Relaxed structures: Sr2AlTaO6

The amount of Cu in Sr2AlTaO6 was varied, by putting it in place of one Ta atom in cells of 70 and 40 atoms. In each cell the atoms and the lattice relaxed.

Cu substituting for Ta in Sr2AlTaO6 (Fm-3m), 14.3% Cu, relaxed in HSE06:
{"group": "R-3", "cell": {"a": 14.512, "c": 13.434}, "sites": [["Al", "3a", 0, 0, 0], ["Al", "18f", 0.0478, 0.8061, 0.6689], ["Cu", "3b", 0, 0, 0.5], ["O", "18f", 0.0024, 0.5034, 0.2505], ["O", "18f", 0.023, 0.9074, 0.5809], ["O", "18f", 0.0232, 0.4056, 0.5835], ["O", "18f", 0.0245, 0.9064, 0.082], ["O", "18f", 0.0268, 0.4062, 0.0816], ["O", "18f", 0.068, 0.2125, 0.2524], ["O", "18f", 0.0732, 0.2146, 0.7469], ["Sr", "6c", 0, 0, 0.2601], ["Sr", "18f", 0.0452, 0.8174, 0.4204], ["Sr", "18f", 0.0478, 0.8103, 0.917], ["Ta", "18f", 0.0488, 0.8105, 0.1682]]}

Cu substituting for Ta in Sr2AlTaO6 (Fm-3m), 25% Cu, relaxed in HSE06:
{"group": "Pm-3m", "cell": {"a": 7.731}, "sites": [["Al", "1a", 0, 0, 0], ["Al", "3c", 0, 0.5, 0.5], ["Cu", "1b", 0.5, 0.5, 0.5], ["O", "6e", 0, 0, 0.2473], ["O", "6f", 0.2569, 0.5, 0.5], ["O", "12h", 0, 0.2566, 0.5], ["Sr", "8g", 0.2565, 0.2565, 0.2565], ["Ta", "3d", 0, 0, 0.5]]}
